Relaxed crystal structures

Mg2PdP (F-43m), relaxed in r2SCAN:
{"group": "F-43m", "cell": {"a": 6.415}, "sites": [["P", "4a", 0, 0, 0], ["Mg", "4b", 0.5, 0.5, 0.5], ["Pd", "4c", 0.25, 0.25, 0.25], ["Mg", "4d", 0.75, 0.75, 0.75]]}

LiMgPdP (F-43m), relaxed in r2SCAN:
{"group": "F-43m", "cell": {"a": 6.176}, "sites": [["P", "4a", 0, 0, 0], ["Pd", "4b", 0.5, 0.5, 0.5], ["Mg", "4c", 0.25, 0.25, 0.25], ["Li", "4d", 0.75, 0.75, 0.75]]}

La3Pd3SbP2 (P63mc), relaxed in r2SCAN:
{"group": "P6_3mc", "cell": {"a": 4.396, "c": 24.432}, "sites": [["La", "2a", 0, 0, 0], ["La", "2a", 0, 0, 0.1598], ["La", "2a", 0, 0, 0.3405], ["Pd", "2b", "1/3", "2/3", 0.0802], ["Pd", "2b", "1/3", "2/3", 0.7435], ["Pd", "2b", "1/3", "2/3", 0.4186], ["P", "2b", "1/3", "2/3", 0.58], ["P", "2b", "1/3", "2/3", 0.9201], ["Sb", "2b", "1/3", "2/3", 0.2533]]}

CePdP (P63/mmc), relaxed in r2SCAN:
{"group": "P6_3/mmc", "cell": {"a": 4.246, "c": 7.875}, "sites": [["Ce", "2a", 0, 0, 0], ["Pd", "2c", "1/3", "2/3", 0.25], ["P", "2d", "1/3", "2/3", 0.75]]}

La3Pd3AsP2 (P63/mmc), relaxed in r2SCAN:
{"group": "P6_3/mmc", "cell": {"a": 4.325, "c": 23.975}, "sites": [["La", "2a", 0, 0, 0], ["La", "4e", 0, 0, 0.1651], ["Pd", "4f", "1/3", "2/3", 0.0827], ["Pd", "2d", "1/3", "2/3", 0.75], ["P", "4f", "1/3", "2/3", 0.5826], ["As", "2c", "1/3", "2/3", 0.25]]}

La3Pd3GeP2 (P63/mmc), relaxed in r2SCAN:
{"group": "P6_3/mmc", "cell": {"a": 4.297, "c": 24.541}, "sites": [["La", "2a", 0, 0, 0], ["La", "4e", 0, 0, 0.1639], ["Pd", "4f", "1/3", "2/3", 0.0827], ["Pd", "2d", "1/3", "2/3", 0.75], ["P", "4f", "1/3", "2/3", 0.5805], ["Ge", "2c", "1/3", "2/3", 0.25]]}

La3Pd3SnP2 (P63/mmc), relaxed in r2SCAN:
{"group": "P6_3/mmc", "cell": {"a": 4.386, "c": 24.749}, "sites": [["La", "2a", 0, 0, 0], ["La", "4e", 0, 0, 0.1579], ["Pd", "4f", "1/3", "2/3", 0.0806], ["Pd", "2d", "1/3", "2/3", 0.75], ["P", "4f", "1/3", "2/3", 0.5788], ["Sn", "2c", "1/3", "2/3", 0.25]]}

La3Pd3GaP2 (P63/mmc), relaxed in r2SCAN:
{"group": "P6_3/mmc", "cell": {"a": 4.303, "c": 24.618}, "sites": [["La", "2a", 0, 0, 0], ["La", "4e", 0, 0, 0.1614], ["Pd", "4f", "1/3", "2/3", 0.0832], ["Pd", "2d", "1/3", "2/3", 0.75], ["P", "4f", "1/3", "2/3", 0.5794], ["Ga", "2c", "1/3", "2/3", 0.25]]}

La3Pd3ZnP2 (P63/mmc), relaxed in r2SCAN:
{"group": "P6_3/mmc", "cell": {"a": 4.288, "c": 24.709}, "sites": [["La", "2a", 0, 0, 0], ["La", "4e", 0, 0, 0.1611], ["Pd", "4f", "1/3", "2/3", 0.0851], ["Pd", "2d", "1/3", "2/3", 0.75], ["P", "4f", "1/3", "2/3", 0.5784], ["Zn", "2c", "1/3", "2/3", 0.25]]}

La3Pd3SbP2 (Cmcm), relaxed in r2SCAN:
{"group": "Cmcm", "cell": {"a": 13.208, "b": 7.602, "c": 8.127}, "sites": [["La", "4a", 0, 0, 0], ["La", "8e", 0.3242, 0, 0], ["Sb", "4c", 0, 0.3395, 0.25], ["P", "8g", 0.3341, 0.3339, 0.25], ["Pd", "4c", 0, 0.6924, 0.25], ["Pd", "8g", 0.1764, 0.1586, 0.25]]}
